Relaxed structures from a DFT study of Cu on Si's site at the C core of the basal 90° Shockley partial in SiC (P63mc)

They can include metastable forms and reference structures, such as a clean host or a free molecule. Learned potentials proposed many of the starting structures, and made any amorphous part.

The defect in the dipole's cell (C448CuSi447, charge -1), relaxed in r2SCAN:
896
Lattice="19.5527 -20.1928 -1.5565 17.7566 20.1928 1.5522 0 0 12.3107" pbc="T T T"
C 8.92 -5.477 -0.067
C 17.578 -17.967 -0.014
Si 19.369 -17.343 -0.009
C 19.454 -15.451 -0.011
Si 15.938 -14.798 -0.011
Si 21.243 -14.824 -0.011
C 15.971 -12.909 -0.011
C 21.284 -12.921 -0.013
Si 14.206 -12.278 -0.012
Si 19.513 -12.289 -0.012
Si 24.853 -12.308 -0.019
C 14.206 -10.408 -0.012
C 19.522 -10.398 -0.011
C 24.866 -10.396 -0.014
Si 12.43 -9.791 -0.015
Si 17.743 -9.769 -0.011
Si 23.084 -9.755 -0.012
Si 28.434 -9.759 -0.016
C 12.415 -7.922 -0.02
C 17.724 -7.878 -0.01
C 23.077 -7.844 -0.009
C 28.444 -7.829 -0.009
Si 8.901 -7.33 -0.038
Si 14.178 -7.298 -0.005
Si 19.49 -7.242 -0.009
Si 24.858 -7.197 -0.008
Si 30.236 -7.205 -0.017
C 14.144 -5.44 0.007
C 19.438 -5.353 -0.007
C 24.83 -5.285 -0.003
C 30.262 -5.288 -0.021
Si 5.422 -4.805 -0.025
Si 10.691 -4.835 -0.023
Si 15.874 -4.756 -0.003
Si 21.2 -4.707 -0.009
Si 32.083 -4.69 -0.012
Si 26.619 -4.617 0.031
C 5.498 -2.92 -0.024
C 15.778 -2.866 0.012
C 21.084 -2.812 -0.011
C 32.164 -2.784 -0.017
Si 13.961 -2.294 -0.002
Si 3.798 -2.236 0.008
Si 19.26 -2.201 -0.006
Si 24.639 -2.115 0.012
Si 30.375 -2.108 -0.029
C 13.749 -0.392 0.021
C 19.048 -0.315 -0.003
C 36.01 -0.305 -0.006
C 10.695 -3.002 0.063
C 26.563 -2.683 0.092
C 4.049 -0.343 0.071
Si 5.928 0.246 0.121
Si 11.948 0.205 0.069
Si 27.166 0.537 0.372
Si 9.379 0.222 1.221
C 8.088 -3.018 1.35
Si 25.074 0.535 1.404
C 8.957 2.114 1.426
C 20.229 -17.981 1.533
C 22.118 -15.465 1.529
C 16.806 -15.435 1.527
Si 18.584 -14.81 1.527
Si 23.919 -14.849 1.522
C 13.325 -12.886 1.528
C 18.624 -12.915 1.527
C 23.953 -12.937 1.522
Si 16.857 -12.285 1.527
Si 22.179 -12.295 1.525
C 11.551 -10.413 1.526
C 16.863 -10.405 1.527
C 22.192 -10.394 1.527
C 27.54 -10.405 1.523
Si 9.776 -9.801 1.522
Si 15.087 -9.784 1.529
Si 20.409 -9.763 1.528
Si 25.761 -9.752 1.525
C 9.771 -7.938 1.509
C 15.071 -7.908 1.531
C 20.394 -7.863 1.53
C 25.763 -7.83 1.53
Si 11.537 -7.319 1.523
Si 16.827 -7.261 1.53
Si 22.168 -7.225 1.53
Si 27.55 -7.186 1.535
C 11.522 -5.464 1.53
C 6.269 -5.449 1.512
C 16.779 -5.378 1.535
C 22.12 -5.331 1.531
C 27.558 -5.267 1.547
Si 8.048 -4.861 1.45
Si 13.252 -4.794 1.534
Si 18.528 -4.728 1.533
Si 23.892 -4.675 1.534
Si 29.386 -4.655 1.533
C 2.892 -2.869 1.538
C 18.416 -2.836 1.537
C 23.775 -2.781 1.536
C 29.455 -2.759 1.533
Si 6.387 -2.357 1.519
Si 16.608 -2.222 1.543
Si 21.935 -2.175 1.533
Si 33.118 -2.174 1.527
C 21.688 -0.293 1.53
C 33.36 -0.282 1.5
Si 19.885 0.326 1.54
Si 35.161 0.335 1.524
Si 29.925 0.394 1.524
C 14.373 2.17 1.548
C 19.72 2.219 1.542
Si 5.18 2.799 1.545
Si 10.746 2.76 1.519
Si 16.144 2.814 1.545
Si 21.464 2.865 1.54
Si 31.856 2.892 1.544
C 5.246 4.701 1.536
C 10.684 4.666 1.532
C 16.063 4.709 1.542
C 21.394 4.75 1.545
C 31.92 4.777 1.543
Si 7.055 5.312 1.51
Si 12.467 5.314 1.539
Si 17.833 5.352 1.542
Si 28.424 5.458 1.548
C 7.076 7.235 1.527
C 12.443 7.228 1.541
C 17.797 7.249 1.543
C 23.119 7.285 1.546
C 28.426 7.321 1.542
Si 10.654 7.855 1.538
Si 16.012 7.868 1.543
Si 21.342 7.89 1.544
Si 26.652 7.919 1.548
C 10.659 9.775 1.542
C 16.008 9.764 1.543
C 21.332 9.768 1.541
C 26.647 9.778 1.538
Si 14.231 10.401 1.544
Si 19.562 10.397 1.543
Si 24.875 10.394 1.539
C 14.254 12.309 1.546
C 19.578 12.288 1.543
C 24.879 12.263 1.534
Si 16.044 12.929 1.546
Si 21.356 12.903 1.541
C 16.099 14.823 1.548
C 21.398 14.784 1.541
Si 17.897 15.45 1.548
C 13.179 -2.906 1.563
Si 11.409 -2.294 1.551
Si 27.661 -2.093 1.607
C 11.136 -0.404 1.61
C 1.342 -0.317 1.551
C 16.379 -0.335 1.557
Si 3.15 0.303 1.567
Si 14.547 0.269 1.575
C 3.35 2.196 1.551
C 30.081 2.287 1.558
C 24.908 2.387 1.552
Si 26.659 2.992 1.602
C 26.663 4.846 1.573
Si 23.144 5.406 1.551
C 18.006 17.346 1.554
Si 16.259 17.993 1.551
C 28.154 -0.239 1.737
C 6.739 -0.519 1.758
C 8.265 -0.52 2.483
Si 8.816 -2.353 2.9
Si 8.891 -7.331 3.043
C 8.888 -5.473 3.017
Si 10.63 -4.822 3.047
Si 24.68 -2.119 3.044
C 24.406 -0.237 3.001
C 30.818 -0.25 3.015
Si 22.548 0.36 3.049
Si 7.939 2.728 2.976
C 7.95 4.651 3.029
C 17.573 -17.966 3.065
Si 19.365 -17.342 3.069
C 19.451 -15.45 3.067
Si 15.949 -14.785 3.067
Si 21.24 -14.823 3.066
C 15.977 -12.902 3.067
C 21.282 -12.921 3.064
Si 14.208 -12.281 3.068
Si 19.511 -12.289 3.066
Si 24.855 -12.309 3.058
C 14.208 -10.412 3.068
C 19.522 -10.398 3.067
C 24.867 -10.397 3.064
Si 12.434 -9.796 3.063
Si 17.743 -9.77 3.067
Si 23.085 -9.755 3.066
Si 28.434 -9.758 3.065
C 12.424 -7.931 3.058
C 17.725 -7.879 3.069
C 23.078 -7.844 3.068
C 28.443 -7.828 3.074
Si 14.179 -7.288 3.064
Si 19.491 -7.243 3.069
Si 24.859 -7.198 3.068
Si 30.237 -7.205 3.076
C 14.144 -5.415 3.069
C 19.439 -5.354 3.072
C 24.833 -5.288 3.069
C 30.264 -5.288 3.084
Si 5.42 -4.813 3.061
Si 15.88 -4.751 3.073
Si 21.2 -4.708 3.071
Si 32.09 -4.697 3.074
Si 26.622 -4.62 3.076
C 5.5 -2.936 3.067
C 10.581 -2.929 3.071
C 15.78 -2.858 3.083
C 21.081 -2.816 3.071
C 32.183 -2.803 3.078
C 26.571 -2.687 3.079
Si 13.987 -2.254 3.091
Si 3.79 -2.246 3.077
Si 19.262 -2.201 3.075
Si 30.413 -2.112 3.07
C 13.693 -0.368 3.143
C 3.969 -0.348 3.11
C 19.039 -0.316 3.072
C 35.999 -0.303 3.075
Si 5.764 0.242 3.146
Si 0.503 0.32 3.093
Si 17.235 0.307 3.084
Si 32.562 0.359 3.052
C 6.064 2.136 3.068
C 11.658 2.129 3.09
C 17.065 2.202 3.082
C 22.35 2.247 3.081
C 32.709 2.253 3.076
C 27.524 2.376 3.149
Si 2.486 2.831 3.092
Si 13.448 2.78 3.09
Si 18.819 2.841 3.079
Si 24.067 2.93 3.101
Si 34.484 2.869 3.076
Si 29.275 2.998 3.093
C 13.375 4.682 3.081
C 18.738 4.729 3.081
C 24.028 4.802 3.101
C 29.298 4.849 3.083
Si 9.756 5.283 3.066
Si 15.154 5.333 3.082
Si 20.497 5.374 3.082
Si 25.781 5.447 3.107
Si 31.069 5.434 3.082
C 9.757 7.213 3.076
C 15.122 7.238 3.082
C 20.463 7.263 3.082
C 25.77 7.312 3.09
Si 7.978 7.866 3.07
Si 13.333 7.859 3.082
Si 18.683 7.878 3.081
Si 23.995 7.908 3.085
Si 29.31 7.919 3.082
C 13.333 9.768 3.083
C 18.674 9.765 3.081
C 23.987 9.775 3.078
Si 11.555 10.42 3.081
Si 16.901 10.399 3.082
Si 22.216 10.395 3.08
C 11.57 12.344 3.085
C 16.922 12.297 3.084
C 22.224 12.274 3.079
Si 18.705 12.919 3.083
Si 24.001 12.877 3.071
Si 13.369 12.951 3.084
C 18.759 14.808 3.085
C 13.414 14.851 3.085
Si 20.547 15.429 3.082
Si 15.225 15.466 3.087
C 15.329 17.365 3.088
Si 18.915 17.979 3.093
Si 11.812 0.227 3.191
Si 27.873 0.564 3.444
Si 8.332 0.215 4.294
C 8.056 -3.002 4.489
Si 29.968 0.539 4.473
C 8.79 2.088 4.505
C 20.228 -17.979 4.606
Si 22.035 -17.359 4.61
C 22.117 -15.463 4.603
C 16.804 -15.437 4.606
Si 18.583 -14.811 4.607
Si 23.918 -14.847 4.596
C 13.322 -12.894 4.607
C 18.624 -12.916 4.606
C 23.953 -12.935 4.597
Si 16.857 -12.284 4.607
Si 22.178 -12.295 4.602
C 11.551 -10.413 4.603
C 16.862 -10.403 4.607
C 22.192 -10.394 4.605
C 27.54 -10.406 4.6
Si 9.776 -9.805 4.598
Si 15.086 -9.779 4.605
Si 20.41 -9.762 4.606
Si 25.761 -9.752 4.603
C 9.771 -7.943 4.583
C 15.068 -7.899 4.604
C 20.396 -7.862 4.607
C 25.762 -7.828 4.608
Si 11.535 -7.321 4.588
Si 16.827 -7.26 4.607
Si 22.171 -7.222 4.607
Si 27.545 -7.177 4.613
C 6.263 -5.459 4.595
C 11.516 -5.462 4.579
C 16.779 -5.376 4.61
C 22.128 -5.325 4.609
C 27.535 -5.243 4.626
Si 8.03 -4.862 4.553
Si 13.255 -4.801 4.604
Si 18.529 -4.728 4.611
Si 23.904 -4.668 4.607
Si 29.34 -4.604 4.609
C 2.892 -2.864 4.618
C 13.189 -2.921 4.614
C 18.416 -2.836 4.614
C 23.809 -2.765 4.599
C 29.337 -2.63 4.605
Si 11.421 -2.359 4.619
Si 6.379 -2.296 4.606
Si 16.614 -2.221 4.619
Si 21.948 -2.173 4.603
Si 33.129 -2.175 4.609
C 1.357 -0.317 4.64
C 16.401 -0.334 4.625
C 21.688 -0.293 4.58
C 33.36 -0.283 4.606
Si 14.588 0.283 4.642
Si 19.883 0.326 4.603
Si 35.158 0.336 4.617
Si 25.114 0.387 4.6
C 3.364 2.19 4.634
C 14.394 2.18 4.624
C 19.715 2.219 4.617
C 24.955 2.285 4.633
C 30.139 2.389 4.621
Si 10.68 2.688 4.601
Si 5.2 2.784 4.628
Si 16.156 2.821 4.622
Si 21.457 2.865 4.618
Si 31.89 2.935 4.617
C 10.651 4.625 4.611
C 5.253 4.691 4.615
C 16.07 4.713 4.62
C 21.391 4.751 4.621
C 26.66 4.833 4.649
C 31.94 4.805 4.619
Si 7.061 5.299 4.589
Si 12.45 5.294 4.617
Si 17.837 5.355 4.62
Si 23.138 5.418 4.627
Si 28.424 5.447 4.631
C 7.079 7.228 4.605
C 12.435 7.217 4.618
C 17.799 7.251 4.62
C 23.115 7.293 4.623
C 28.425 7.314 4.623
Si 10.652 7.856 4.615
Si 16.014 7.869 4.62
Si 21.34 7.892 4.621
Si 26.652 7.917 4.626
C 10.659 9.775 4.619
C 16.009 9.765 4.621
C 21.33 9.769 4.619
C 26.646 9.776 4.615
Si 14.231 10.404 4.621
Si 19.56 10.397 4.62
Si 24.873 10.39 4.616
C 14.254 12.312 4.623
C 19.576 12.287 4.621
C 24.873 12.259 4.611
Si 16.044 12.93 4.623
Si 21.353 12.901 4.619
C 16.099 14.824 4.625
C 21.395 14.781 4.619
Si 17.897 15.451 4.625
C 18.005 17.349 4.631
Si 16.255 17.994 4.629
Si 27.378 -2.064 4.674
C 6.586 -0.399 4.69
Si 3.178 0.298 4.666
Si 26.665 2.973 4.676
C 11.022 -0.525 4.833
C 26.891 -0.232 4.799
C 9.479 -0.551 5.505
Si 8.981 -2.386 5.961
C 17.578 -17.967 6.141
Si 19.369 -17.343 6.146
C 19.454 -15.451 6.145
Si 15.938 -14.798 6.144
Si 21.243 -14.824 6.144
C 15.97 -12.909 6.144
C 21.284 -12.921 6.142
Si 14.205 -12.279 6.143
Si 19.513 -12.289 6.144
Si 24.853 -12.308 6.136
C 14.206 -10.409 6.142
C 19.523 -10.398 6.144
C 24.866 -10.396 6.141
Si 12.431 -9.791 6.141
Si 17.744 -9.769 6.144
Si 23.084 -9.755 6.144
Si 28.434 -9.759 6.14
C 12.417 -7.921 6.135
C 17.725 -7.878 6.145
C 23.078 -7.844 6.146
C 28.444 -7.829 6.147
Si 8.89 -7.345 6.12
Si 14.176 -7.287 6.142
Si 19.491 -7.242 6.146
Si 24.859 -7.197 6.147
Si 30.236 -7.205 6.139
C 8.897 -5.498 6.09
C 14.139 -5.414 6.143
C 19.441 -5.353 6.148
C 30.262 -5.288 6.135
Si 10.656 -4.881 6.133
Si 5.417 -4.808 6.133
Si 15.878 -4.753 6.149
Si 21.202 -4.707 6.147
Si 32.083 -4.69 6.144
C 10.658 -3.054 6.112
C 5.489 -2.922 6.133
C 21.087 -2.811 6.145
C 32.164 -2.784 6.139
Si 30.375 -2.108 6.127
C 24.229 -0.26 6.104
C 36.009 -0.305 6.149
C 30.641 -0.217 6.079
Si 22.484 0.35 6.13
Si 32.496 0.37 6.124
C 11.685 2.129 6.14
Si 7.95 2.727 6.091
C 7.954 4.652 6.126
Si 9.757 5.285 6.146
Si 7.978 7.866 6.147
C 24.83 -5.285 6.153
Si 26.619 -4.617 6.187
C 15.78 -2.861 6.154
C 26.563 -2.683 6.247
Si 13.991 -2.261 6.159
Si 3.792 -2.236 6.164
Si 19.264 -2.2 6.152
Si 24.639 -2.115 6.168
C 13.778 -0.37 6.183
C 4.049 -0.343 6.225
C 19.049 -0.314 6.155
Si 11.985 0.234 6.225
Si 0.498 0.322 6.166
Si 17.229 0.307 6.17
C 6.094 2.145 6.183
C 17.062 2.201 6.165
C 22.342 2.246 6.152
C 32.697 2.254 6.155
C 27.512 2.353 6.227
Si 13.46 2.791 6.155
Si 18.818 2.838 6.16
Si 24.061 2.935 6.155
Si 29.266 2.946 6.176
Si 34.48 2.866 6.158
C 13.38 4.688 6.157
C 18.738 4.728 6.16
C 24.025 4.804 6.159
C 29.291 4.817 6.168
Si 15.157 5.336 6.158
Si 20.497 5.372 6.161
Si 25.78 5.444 6.181
Si 31.062 5.422 6.16
C 9.758 7.215 6.153
C 15.123 7.239 6.158
C 20.463 7.262 6.161
C 25.769 7.311 6.167
Si 13.334 7.858 6.157
Si 18.683 7.877 6.16
Si 23.995 7.906 6.162
Si 29.31 7.92 6.159
C 13.335 9.765 6.158
C 18.674 9.765 6.16
C 23.986 9.772 6.156
Si 11.557 10.415 6.159
Si 16.9 10.398 6.16
Si 22.215 10.393 6.158
C 11.576 12.333 6.163
C 16.922 12.298 6.162
C 22.222 12.272 6.157
Si 13.372 12.948 6.164
Si 18.705 12.919 6.161
Si 23.998 12.871 6.151
C 13.42 14.848 6.167
C 18.758 14.809 6.163
Si 20.546 15.431 6.161
Si 15.228 15.465 6.165
C 15.336 17.363 6.169
Si 18.916 17.98 6.173
Si 5.929 0.246 6.28
Si 27.166 0.537 6.527
Si 9.399 0.206 7.349
C 8.068 -3.015 7.506
Si 8.044 -4.862 7.613
Si 11.396 -2.311 7.648
Si 25.074 0.535 7.56
C 8.962 2.103 7.566
C 20.23 -17.981 7.688
C 22.118 -15.465 7.684
C 16.806 -15.435 7.682
Si 18.584 -14.81 7.682
Si 23.919 -14.849 7.677
C 13.325 -12.886 7.683
C 18.624 -12.915 7.682
C 23.953 -12.937 7.677
Si 16.857 -12.285 7.682
Si 22.179 -12.295 7.681
C 11.55 -10.413 7.681
C 16.863 -10.405 7.682
C 22.192 -10.394 7.682
C 27.54 -10.406 7.678
Si 9.776 -9.802 7.679
Si 15.087 -9.784 7.68
Si 20.409 -9.763 7.684
Si 25.761 -9.753 7.681
C 9.77 -7.94 7.665
C 15.07 -7.908 7.675
C 20.394 -7.864 7.685
C 25.763 -7.83 7.685
Si 11.536 -7.319 7.681
Si 16.826 -7.261 7.683
Si 22.168 -7.225 7.685
Si 27.55 -7.187 7.69
C 11.519 -5.466 7.68
C 6.266 -5.45 7.669
C 16.779 -5.378 7.686
C 22.12 -5.331 7.687
C 27.558 -5.267 7.702
Si 13.248 -4.796 7.682
Si 18.527 -4.728 7.687
Si 23.892 -4.675 7.69
Si 29.386 -4.655 7.688
C 2.891 -2.87 7.696
C 13.171 -2.909 7.681
C 18.414 -2.836 7.689
C 23.775 -2.781 7.692
C 29.455 -2.759 7.689
Si 6.377 -2.352 7.678
Si 16.604 -2.222 7.699
Si 21.935 -2.175 7.69
Si 33.119 -2.174 7.682
C 11.143 -0.413 7.729
C 1.34 -0.317 7.705
C 16.378 -0.336 7.718
C 21.688 -0.293 7.687
C 33.36 -0.282 7.656
Si 3.147 0.303 7.72
Si 19.885 0.326 7.698
Si 35.161 0.335 7.679
Si 29.925 0.394 7.679
C 3.349 2.196 7.705
C 14.373 2.169 7.71
C 19.72 2.219 7.698
C 30.081 2.287 7.713
C 24.908 2.387 7.707
Si 5.179 2.8 7.698
Si 10.748 2.755 7.673
Si 16.143 2.813 7.704
Si 21.463 2.865 7.696
Si 31.856 2.892 7.699
C 5.246 4.702 7.69
C 10.684 4.663 7.687
C 16.063 4.708 7.699
C 21.393 4.75 7.701
C 26.663 4.846 7.729
C 31.92 4.777 7.698
Si 7.054 5.312 7.663
Si 12.466 5.313 7.696
Si 17.833 5.352 7.699
Si 23.144 5.405 7.707
Si 28.424 5.458 7.703
C 7.076 7.235 7.682
C 12.443 7.227 7.696
C 17.797 7.249 7.698
C 23.119 7.284 7.702
C 28.426 7.321 7.698
Si 10.654 7.855 7.694
Si 16.012 7.868 7.699
Si 21.342 7.889 7.7
Si 26.651 7.919 7.703
C 10.659 9.774 7.697
C 16.008 9.764 7.699
C 21.331 9.767 7.697
C 26.646 9.778 7.693
Si 14.231 10.401 7.699
Si 19.561 10.397 7.698
Si 24.871 10.388 7.695
C 14.254 12.309 7.702
C 19.576 12.287 7.699
C 24.871 12.254 7.689
Si 16.044 12.929 7.702
Si 21.354 12.901 7.697
C 16.099 14.823 7.704
C 21.395 14.782 7.697
Si 17.897 15.449 7.704
C 18.006 17.346 7.709
Si 16.258 17.993 7.707
Si 27.661 -2.093 7.763
Si 14.543 0.268 7.752
Si 26.659 2.992 7.758
C 6.738 -0.514 7.911
C 28.154 -0.239 7.892
C 8.269 -0.512 8.626
Si 8.841 -2.338 9.045
C 10.572 -2.92 9.103
Si 7.937 2.725 9.124
C 17.573 -17.966 9.221
Si 19.366 -17.342 9.224
C 19.452 -15.45 9.222
Si 15.949 -14.784 9.222
Si 21.241 -14.823 9.221
C 15.977 -12.901 9.222
C 21.283 -12.921 9.22
Si 14.208 -12.28 9.223
Si 19.511 -12.289 9.222
Si 24.855 -12.31 9.213
C 14.208 -10.41 9.221
C 19.522 -10.398 9.222
C 24.868 -10.397 9.219
Si 12.433 -9.795 9.219
Si 17.742 -9.77 9.222
Si 23.085 -9.756 9.221
Si 28.434 -9.759 9.22
C 12.421 -7.932 9.214
C 17.722 -7.879 9.223
C 23.078 -7.845 9.224
C 28.443 -7.829 9.229
Si 8.895 -7.321 9.2
Si 14.179 -7.299 9.211
Si 19.489 -7.243 9.224
Si 24.859 -7.198 9.224
Si 30.236 -7.205 9.231
C 8.899 -5.461 9.174
C 14.146 -5.44 9.205
C 19.436 -5.355 9.227
C 24.833 -5.288 9.225
C 30.264 -5.288 9.239
Si 5.422 -4.811 9.219
Si 10.649 -4.78 9.203
Si 15.872 -4.754 9.224
Si 21.198 -4.709 9.226
Si 32.09 -4.697 9.23
Si 26.622 -4.62 9.231
C 5.503 -2.935 9.227
C 15.77 -2.862 9.227
C 21.078 -2.816 9.227
C 32.183 -2.803 9.234
C 26.571 -2.687 9.234
Si 3.791 -2.247 9.235
Si 19.257 -2.202 9.231
Si 24.68 -2.119 9.2
Si 30.413 -2.112 9.225
C 19.038 -0.317 9.23
C 35.999 -0.303 9.23
C 24.407 -0.237 9.157
C 30.819 -0.25 9.17
Si 0.503 0.32 9.248
Si 17.232 0.303 9.245
Si 22.548 0.36 9.205
Si 32.563 0.359 9.207
C 6.062 2.137 9.22
C 11.649 2.114 9.242
C 17.064 2.199 9.239
C 22.351 2.247 9.237
C 32.709 2.253 9.232
Si 2.486 2.831 9.247
Si 13.437 2.768 9.247
Si 18.817 2.84 9.235
Si 34.484 2.869 9.232
Si 29.275 2.998 9.248
C 7.95 4.65 9.18
C 13.371 4.676 9.237
C 18.737 4.728 9.237
C 29.298 4.849 9.238
Si 9.757 5.28 9.221
Si 15.151 5.329 9.238
Si 20.497 5.373 9.238
Si 31.069 5.434 9.237
C 9.757 7.212 9.231
C 15.121 7.236 9.237
C 20.463 7.263 9.238
C 25.77 7.312 9.246
Si 7.978 7.865 9.225
Si 13.332 7.858 9.237
Si 18.682 7.877 9.237
Si 23.995 7.908 9.241
Si 29.31 7.919 9.237
C 13.333 9.767 9.238
C 18.674 9.765 9.237
C 23.987 9.773 9.235
Si 11.555 10.419 9.237
Si 16.901 10.398 9.238
Si 22.216 10.394 9.236
C 11.571 12.344 9.24
C 16.922 12.297 9.24
C 22.223 12.274 9.235
Si 18.705 12.918 9.239
Si 23.999 12.876 9.228
Si 13.369 12.951 9.239
C 18.758 14.808 9.241
C 13.414 14.851 9.24
Si 20.546 15.429 9.239
Si 15.225 15.466 9.242
C 15.329 17.365 9.243
Si 18.914 17.979 9.249
Si 13.942 -2.287 9.253
C 13.659 -0.391 9.309
C 3.962 -0.347 9.261
Si 5.754 0.244 9.295
C 27.524 2.376 9.304
Si 24.067 2.93 9.257
C 24.028 4.802 9.256
Si 25.781 5.446 9.262
Si 11.744 0.183 9.361
Si 27.873 0.564 9.599
Si 8.307 0.231 10.452
C 8.086 -2.977 10.645
Si 29.968 0.539 10.628
C 9.77 -7.942 10.737
Si 11.531 -7.314 10.743
C 11.521 -5.457 10.734
Si 8.048 -4.84 10.708
Cu 11.518 -2.255 10.747
C 21.688 -0.293 10.736
C 8.781 2.098 10.658
Si 7.062 5.298 10.743
C 20.229 -17.979 10.762
Si 22.036 -17.359 10.765
C 22.118 -15.463 10.759
C 16.804 -15.437 10.761
Si 18.583 -14.812 10.762
Si 23.919 -14.848 10.752
C 13.322 -12.893 10.762
C 18.624 -12.916 10.761
C 23.953 -12.936 10.752
Si 16.857 -12.284 10.762
Si 22.179 -12.295 10.758
C 11.551 -10.413 10.758
C 16.862 -10.403 10.762
C 22.192 -10.394 10.76
C 27.539 -10.407 10.755
Si 9.776 -9.802 10.753
Si 15.086 -9.78 10.76
Si 20.41 -9.762 10.761
Si 25.761 -9.752 10.758
C 15.066 -7.902 10.76
C 20.395 -7.862 10.763
C 25.762 -7.828 10.763
Si 16.823 -7.26 10.762
Si 22.17 -7.223 10.763
Si 27.545 -7.177 10.769
C 6.277 -5.449 10.751
C 16.774 -5.378 10.765
C 22.127 -5.325 10.764
C 27.536 -5.243 10.781
Si 13.279 -4.84 10.76
Si 18.523 -4.729 10.766
Si 23.903 -4.668 10.762
Si 29.34 -4.604 10.765
C 13.282 -3.04 10.778
C 2.894 -2.864 10.775
C 18.407 -2.837 10.769
C 23.808 -2.766 10.755
C 29.337 -2.63 10.761
Si 6.395 -2.29 10.76
Si 16.595 -2.229 10.773
Si 21.946 -2.173 10.759
Si 33.129 -2.175 10.764
Si 27.378 -2.064 10.829
C 6.566 -0.393 10.834
C 1.357 -0.317 10.796
C 16.388 -0.339 10.78
C 33.36 -0.283 10.762
Si 3.178 0.298 10.821
Si 14.565 0.266 10.797
Si 19.883 0.325 10.758
Si 35.159 0.336 10.772
Si 25.115 0.387 10.755
C 3.365 2.19 10.789
C 14.386 2.169 10.78
C 19.716 2.219 10.772
C 24.955 2.285 10.788
C 30.139 2.389 10.777
Si 10.672 2.677 10.753
Si 5.201 2.784 10.782
Si 16.149 2.815 10.777
Si 21.457 2.865 10.773
Si 31.89 2.935 10.773
Si 26.666 2.973 10.831
C 10.65 4.621 10.766
C 5.254 4.691 10.771
C 16.067 4.709 10.775
C 21.391 4.751 10.776
C 26.661 4.833 10.804
C 31.94 4.806 10.774
Si 12.447 5.291 10.772
Si 17.835 5.352 10.775
Si 23.138 5.418 10.783
Si 28.424 5.447 10.786
C 7.079 7.226 10.76
C 12.435 7.215 10.773
C 17.798 7.249 10.776
C 23.115 7.293 10.78
C 28.426 7.314 10.778
Si 10.652 7.855 10.77
Si 16.013 7.867 10.775
Si 21.34 7.892 10.777
Si 26.652 7.918 10.781
C 10.659 9.775 10.774
C 16.008 9.764 10.776
C 21.331 9.77 10.775
C 26.647 9.776 10.771
Si 14.231 10.404 10.776
Si 19.56 10.398 10.776
Si 24.875 10.393 10.772
C 14.254 12.312 10.778
C 19.577 12.288 10.777
C 24.877 12.263 10.765
Si 16.044 12.93 10.778
Si 21.354 12.902 10.775
C 16.099 14.825 10.78
C 21.397 14.782 10.776
Si 17.897 15.451 10.781
C 18.005 17.349 10.787
Si 16.255 17.994 10.784
C 10.852 -0.444 11.013
C 26.891 -0.232 10.954
C 9.41 -0.491 11.714
Si 9.029 -2.347 12.109
C 30.641 -0.217 12.235
Si 7.948 2.729 12.249
C 24.23 -0.261 12.259
Si 0.499 0.322 12.322
Si 17.227 0.303 12.32
Si 22.484 0.35 12.285
Si 32.496 0.37 12.28
C 6.094 2.145 12.34
C 11.676 2.124 12.3
C 17.062 2.199 12.318
C 22.342 2.246 12.307
C 32.697 2.254 12.31
Si 13.453 2.784 12.308
Si 18.817 2.837 12.314
Si 24.061 2.935 12.31
Si 29.266 2.946 12.331
Si 34.48 2.866 12.313
C 7.954 4.653 12.283
C 13.377 4.685 12.311
C 18.737 4.727 12.315
C 24.026 4.804 12.314
C 29.291 4.818 12.324
Si 9.757 5.284 12.3
Si 15.155 5.333 12.312
Si 20.497 5.372 12.316
Si 25.781 5.444 12.336
Si 31.062 5.423 12.315
C 9.758 7.214 12.308
C 15.123 7.238 12.313
C 20.463 7.262 12.316
C 25.77 7.311 12.322
Si 7.978 7.865 12.302
Si 13.333 7.858 12.311
Si 18.682 7.877 12.315
Si 23.995 7.908 12.318
Si 29.31 7.92 12.315
C 13.335 9.765 12.313
C 18.674 9.765 12.315
C 23.988 9.775 12.312
Si 11.557 10.415 12.314
Si 16.901 10.398 12.315
Si 22.217 10.396 12.313
C 11.576 12.333 12.318
C 16.922 12.298 12.317
C 22.227 12.276 12.312
Si 13.372 12.948 12.319
Si 18.705 12.919 12.316
Si 24.005 12.879 12.306
C 13.42 14.848 12.322
C 18.759 14.81 12.318
Si 20.547 15.432 12.317
Si 15.228 15.465 12.321
C 15.336 17.363 12.324
Si 18.917 17.98 12.329
C 27.512 2.353 12.383
